Relaxed structures: P21/c ZrO2(110) on P4/nmm NaMgAs(101)

3 cells of ZrO2(110) on 3 of NaMgAs(101), with [1-11] along [10-1]; the film is strained by −2.4% and −3.9% in the plane and +2.4% along its normal. The learned potential PET-MAD placed the film on the substrate, for up to three pairs of terminations. DFT then relaxed up to 6 Å on each side of the interface, with the rest of the substrate held and the rest of the film rigid, and the same atoms of each slab alone.

The interface (30 As, 30 Mg, 30 Na, 120 O and 60 Zr atoms), relaxed in r2SCAN+rVV10:
270
Lattice="0 8.321 0 -13.0961 0 0 0 0 50.4" pbc="T T F"
Na -8.731 4.242 7.36
Na -4.365 4.242 7.36
Na 0 4.242 7.36
Mg -13.094 7.5 7.592
Mg -8.729 7.5 7.592
Mg -4.363 7.5 7.592
As -10.91 6.188 8.145
As -6.544 6.188 8.145
As -2.179 6.188 8.145
As -13.094 1.614 8.577
As -8.729 1.614 8.577
As -4.363 1.614 8.577
Mg -10.912 0.341 9.325
Mg -6.547 0.341 9.325
Mg -2.182 0.341 9.325
Na -10.913 3.693 9.899
Na -6.548 3.693 9.899
Na -2.182 3.693 9.899
Na -13.092 6.463 10.768
Na -8.727 6.463 10.768
Na -4.362 6.463 10.768
Mg -8.73 1.432 11.217
Mg -4.364 1.432 11.217
Mg 0.001 1.432 11.217
As -10.912 0.135 12.03
As -6.546 0.135 12.03
As -2.181 0.135 12.03
As -8.731 3.909 12.247
As -4.365 3.909 12.247
As 0 3.909 12.247
Mg -10.913 2.596 13.057
Mg -6.548 2.596 13.057
Mg -2.183 2.596 13.057
Na -10.913 5.944 13.557
Na -6.548 5.944 13.557
Na -2.183 5.944 13.557
Na -8.731 0.393 14.414
Na -4.365 0.393 14.414
Na 0 0.393 14.414
Mg -8.731 3.741 14.915
Mg -4.365 3.741 14.915
Mg 0 3.741 14.915
As -10.913 2.427 15.724
As -6.548 2.427 15.724
As -2.183 2.427 15.724
As -8.731 6.199 15.964
As -4.365 6.199 15.964
As 0 6.199 15.964
Mg -10.913 4.886 16.773
Mg -6.548 4.886 16.773
Mg -2.183 4.886 16.773
Na -10.913 8.234 17.274
Na -6.548 8.234 17.274
Na -2.183 8.234 17.274
Na -8.731 2.683 18.131
Na -4.365 2.683 18.131
Na 0 2.683 18.131
Mg -8.731 6.031 18.631
Mg -4.365 6.031 18.631
Mg 0 6.031 18.631
As -2.192 4.674 19.408
As -6.562 4.758 19.437
As -10.895 4.831 19.472
As -0.045 0.084 19.559
As -8.68 0.264 19.646
As -4.326 0.138 19.896
Na -2.089 1.944 20.442
Mg -10.86 7.356 20.455
Mg -2.216 7.016 20.596
Mg -6.559 7.195 20.596
Na -11.12 2.317 20.847
Na -6.13 2.329 21.038
Na -12.841 5.07 21.804
Na -8.66 5.22 21.884
Mg -0.079 0.088 22.18
Mg -8.745 0.639 22.283
Na -2.791 4.106 22.408
As -0.493 2.55 22.721
Mg -4.356 8.171 22.684
As -6.806 7.266 23.221
As -10.917 7.669 23.17
As -1.975 6.79 23.337
As -9.288 3.092 23.569
Mg -11.554 1.933 23.96
As -4.249 2.037 24.117
Mg -1.86 0.972 24.279
Na -4.617 5.236 24.483
Na -6.805 2.84 24.678
Na -11.182 5.302 24.719
Mg -8.876 7.684 24.913
O -11.668 2.101 25.982
O -0.774 3.834 26.029
O -9.416 0.894 26.095
O -3.075 4.956 26.138
O -5.053 6.648 26.116
Zr -5.409 0.314 26.248
O -1.665 1.208 26.188
Zr -1.232 5.796 26.197
O -10.189 6.734 26.198
O -7.362 7.726 26.239
Zr -9.713 2.946 26.298
O -5.889 4.084 26.262
Zr -2.793 2.945 26.504
Zr -11.377 0.133 26.599
O -13.032 7.36 26.556
Zr -6.948 5.758 26.709
O -8.596 4.589 26.826
O -6.842 1.657 27.129
O -11.13 4.311 27.138
O -4.274 1.74 27.213
O -2.416 7.096 27.355
Zr -12.785 3.208 27.716
Zr -8.326 0.39 27.893
Zr -4.015 5.968 27.861
Zr -1.364 0.361 28.022
Zr -10.059 5.819 28.047
Zr -5.717 3.087 28.082
O -0.608 5.128 28.133
O -12.482 1.087 28.233
O -9.379 2.254 28.216
O -5.146 7.844 28.237
O -1.633 2.491 28.331
O -3.761 3.912 28.325
O -8.13 6.63 28.366
O -10.356 7.982 28.378
O -5.98 5.251 28.464
O -2.67 0.632 29.717
O -7.058 3.386 29.737
O -11.393 6.159 29.723
O -0.569 7.475 29.738
O -4.964 1.94 29.822
O -12.369 3.554 29.784
O -9.321 4.681 29.769
O -7.942 0.801 29.855
O -3.626 6.358 29.854
Zr -2.977 2.744 29.986
Zr -11.716 8.28 30.012
Zr -0.318 5.412 30.126
Zr -7.341 5.514 30.053
Zr -9.053 2.659 30.192
Zr -4.696 8.215 30.174
O -10.622 1.509 30.688
O -1.892 4.294 30.67
O -6.256 7.06 30.73
O -0.02 1.196 31.125
O -4.385 3.97 31.125
O -8.751 6.744 31.125
Zr -1.625 0.086 31.59
Zr -5.99 2.86 31.59
Zr -10.356 5.633 31.59
Zr -7.684 0 31.776
Zr -12.049 2.773 31.776
Zr -3.319 5.547 31.776
O -2.597 1.973 31.901
O -6.962 4.747 31.901
O -11.328 7.521 31.901
O -5.728 0.818 31.993
O -7.998 2.134 32.014
O -10.093 3.592 31.993
O -12.363 4.907 32.014
O -1.362 6.365 31.993
O -3.633 7.681 32.014
O -8.951 0.307 33.472
O -11.223 1.622 33.492
O -0.22 3.08 33.472
O -2.492 4.396 33.492
O -4.585 5.854 33.472
O -6.857 7.169 33.492
O -1.259 0.468 33.586
O -5.624 3.241 33.586
O -9.99 6.015 33.586
Zr -9.267 2.44 33.709
Zr -0.536 5.214 33.709
Zr -4.901 7.988 33.709
Zr -2.229 2.354 33.896
Zr -6.594 5.127 33.896
Zr -10.96 7.901 33.896
O -3.834 1.243 34.362
O -8.199 4.017 34.362
O -12.565 6.791 34.362
O -6.279 0.895 34.849
O -10.645 3.668 34.849
O -1.914 6.442 34.849
Zr -12.25 2.558 35.314
Zr -3.519 5.332 35.314
Zr -7.884 8.105 35.314
Zr -5.213 2.472 35.499
Zr -9.578 5.246 35.499
Zr -0.847 8.019 35.499
O -8.856 1.672 35.624
O -0.126 4.445 35.624
O -4.491 7.219 35.624
O -11.987 0.516 35.717
O -1.161 1.832 35.738
O -3.256 3.29 35.717
O -5.527 4.606 35.738
O -7.622 6.064 35.717
O -9.892 7.38 35.738
O -2.114 0.005 37.196
O -4.386 1.321 37.216
O -6.479 2.779 37.196
O -8.751 4.094 37.216
O -10.845 5.553 37.196
O -0.021 6.868 37.216
O -7.518 0.166 37.309
O -11.884 2.94 37.309
O -3.153 5.713 37.309
Zr -2.43 2.139 37.433
Zr -6.795 4.912 37.433
Zr -11.161 7.686 37.433
Zr -8.488 2.052 37.619
Zr -12.854 4.826 37.619
Zr -4.123 7.599 37.619
O -10.093 0.942 38.086
O -1.363 3.716 38.086
O -5.728 6.489 38.086
O -12.512 0.543 38.645
O -3.781 3.316 38.645
O -8.146 6.09 38.645
Zr -5.448 2.265 38.985
Zr -9.814 5.038 38.985
Zr -1.083 7.812 38.985
Zr -11.457 2.177 39.192
Zr -2.727 4.951 39.192
Zr -7.092 7.725 39.192
O -1.944 1.401 39.314
O -6.31 4.174 39.314
O -10.675 6.948 39.314
O -5.181 0.219 39.414
O -7.454 1.505 39.441
O -9.546 2.993 39.414
O -11.819 4.279 39.441
O -0.816 5.767 39.414
O -3.088 7.052 39.441
O -12.758 2.402 40.939
O -4.027 5.176 40.939
O -8.393 7.95 40.939
O -10.571 1.097 41.001
O -1.84 3.87 41.001
O -6.205 6.644 41.001
O -5.463 2.561 41.056
O -9.829 5.335 41.056
O -1.098 8.108 41.056
Zr -8.555 1.801 41.277
Zr -12.92 4.574 41.277
Zr -4.189 7.348 41.277
O -3.571 0.923 41.434
O -7.937 3.697 41.434
O -12.302 6.47 41.434
Zr -1.724 1.774 41.453
Zr -6.09 4.547 41.453
Zr -10.455 7.321 41.453
Zr -11.65 1.894 42.627
Zr -2.919 4.668 42.627
Zr -7.284 7.441 42.627
O -7.248 1.223 42.715
Zr -4.825 1.843 42.745
O -11.614 3.997 42.715
Zr -9.19 4.617 42.745
O -2.883 6.771 42.715
Zr -0.46 7.39 42.745
O -9.645 2.53 42.988
O -0.914 5.304 42.988
O -5.28 8.078 42.988
O -0.566 1.226 43.115
O -2.877 2.614 43.078
O -4.932 3.999 43.115
O -7.243 5.387 43.078
O -9.297 6.773 43.115
O -11.608 8.161 43.078

The strained slab of P21/c ZrO2(110) alone (120 O and 60 Zr atoms), relaxed in r2SCAN+rVV10:
180
Lattice="0 8.321 0 -13.0961 0 0 0 0 30.24" pbc="T T F"
O -9.545 0.935 6.612
O -0.815 3.709 6.612
O -5.18 6.482 6.612
O -11.625 2.305 6.652
O -2.894 5.078 6.652
O -7.26 7.852 6.652
O -4.822 2.355 6.757
O -9.188 5.13 6.756
O -0.457 7.903 6.757
Zr -5.322 0.297 6.97
O -2.787 0.949 6.988
Zr -9.687 3.071 6.97
O -7.154 3.722 6.989
Zr -0.957 5.844 6.969
O -11.518 6.497 6.988
Zr -11.555 0.24 7.095
Zr -2.824 3.013 7.096
Zr -7.19 5.786 7.096
Zr -8.394 0.377 8.274
O -6.554 1.225 8.291
Zr -12.759 3.151 8.274
O -10.919 3.999 8.291
Zr -4.029 5.925 8.274
O -2.188 6.773 8.291
Zr -1.551 0.343 8.462
Zr -5.916 3.117 8.463
Zr -10.282 5.891 8.462
O -12.639 1.046 8.725
O -9 2.379 8.658
O -3.909 3.82 8.725
O -0.268 5.153 8.657
O -8.274 6.593 8.725
O -4.633 7.927 8.657
O -1.712 2.526 8.792
O -6.078 5.3 8.792
O -10.443 8.074 8.792
O -2.664 0.648 10.281
O -4.941 1.932 10.307
O -7.03 3.422 10.281
O -9.307 4.706 10.307
O -11.395 6.195 10.281
O -0.576 7.48 10.307
O -8.175 0.749 10.409
O -12.54 3.523 10.409
O -3.81 6.296 10.409
Zr -3.025 2.75 10.529
Zr -7.39 5.523 10.529
Zr -11.755 8.297 10.529
Zr -9.036 2.661 10.728
Zr -0.305 5.434 10.728
Zr -4.67 8.208 10.728
O -10.701 1.611 11.066
O -1.97 4.384 11.066
O -6.335 7.158 11.066
O -0.019 1.212 11.639
O -4.385 3.986 11.639
O -8.75 6.759 11.639
Zr -1.624 0.102 12.104
Zr -5.99 2.876 12.104
Zr -10.355 5.649 12.104
Zr -7.683 0.016 12.29
Zr -12.049 2.789 12.29
Zr -3.318 5.563 12.29
O -2.596 1.989 12.415
O -6.962 4.763 12.415
O -11.327 7.537 12.415
O -5.727 0.834 12.508
O -7.997 2.15 12.529
O -10.092 3.607 12.508
O -12.363 4.923 12.529
O -1.362 6.381 12.508
O -3.632 7.697 12.529
O -8.95 0.323 13.987
O -11.222 1.638 14.006
O -0.219 3.096 13.987
O -2.491 4.412 14.006
O -4.585 5.87 13.987
O -6.857 7.185 14.006
O -1.258 0.483 14.1
O -5.624 3.257 14.1
O -9.989 6.031 14.1
Zr -9.266 2.456 14.223
Zr -0.535 5.23 14.223
Zr -4.901 8.004 14.223
Zr -2.228 2.37 14.41
Zr -6.594 5.143 14.41
Zr -10.959 7.917 14.41
O -3.833 1.259 14.877
O -8.199 4.033 14.877
O -12.564 6.806 14.877
O -6.279 0.91 15.363
O -10.644 3.684 15.363
O -1.914 6.458 15.363
Zr -12.249 2.574 15.828
Zr -3.518 5.347 15.828
Zr -7.884 8.121 15.828
Zr -5.212 2.488 16.014
Zr -9.578 5.261 16.014
Zr -0.847 8.035 16.014
O -8.856 1.688 16.139
O -0.125 4.461 16.139
O -4.491 7.235 16.139
O -11.986 0.532 16.232
O -3.256 3.306 16.232
O -7.621 6.08 16.232
O -1.161 1.848 16.252
O -5.526 4.622 16.252
O -9.892 7.395 16.252
O -2.114 0.021 17.711
O -4.385 1.336 17.73
O -6.479 2.795 17.711
O -8.751 4.11 17.73
O -10.844 5.568 17.711
O -0.02 6.884 17.73
O -7.518 0.182 17.824
O -11.883 2.955 17.824
O -3.152 5.729 17.824
Zr -2.429 2.155 17.947
Zr -6.795 4.928 17.947
Zr -11.16 7.702 17.947
Zr -8.488 2.068 18.134
Zr -12.853 4.842 18.134
Zr -4.122 7.615 18.134
O -10.093 0.958 18.601
O -1.362 3.731 18.601
O -5.727 6.505 18.601
O -12.511 0.558 19.16
O -3.781 3.332 19.16
O -8.146 6.106 19.16
Zr -5.448 2.28 19.499
Zr -9.813 5.054 19.499
Zr -1.082 7.828 19.499
Zr -11.457 2.193 19.707
Zr -2.726 4.967 19.707
Zr -7.091 7.74 19.707
O -1.944 1.416 19.829
O -6.309 4.19 19.829
O -10.675 6.964 19.829
O -5.181 0.235 19.928
O -9.546 3.009 19.928
O -0.815 5.782 19.928
O -7.453 1.521 19.956
O -11.818 4.295 19.956
O -3.088 7.068 19.956
O -10.57 1.112 21.515
O -12.758 2.418 21.453
O -1.839 3.886 21.515
O -4.027 5.192 21.453
O -6.205 6.66 21.515
O -8.392 7.966 21.453
O -5.463 2.577 21.571
O -9.828 5.35 21.571
O -1.097 8.124 21.571
Zr -8.554 1.816 21.791
Zr -12.92 4.59 21.791
Zr -4.189 7.364 21.791
O -3.571 0.939 21.949
O -7.936 3.712 21.949
O -12.301 6.486 21.949
Zr -1.724 1.79 21.968
Zr -6.089 4.563 21.968
Zr -10.455 7.337 21.968
Zr -11.649 1.91 23.141
Zr -2.918 4.683 23.141
Zr -7.284 7.457 23.141
O -7.248 1.239 23.23
O -11.613 4.013 23.23
O -2.882 6.786 23.23
Zr -4.824 1.859 23.26
Zr -9.19 4.633 23.26
Zr -0.459 7.406 23.26
O -9.645 2.546 23.503
O -0.914 5.32 23.503
O -5.279 8.094 23.503
O -0.566 1.241 23.63
O -2.877 2.629 23.593
O -4.931 4.015 23.63
O -7.242 5.403 23.593
O -9.297 6.789 23.63
O -11.608 8.177 23.593
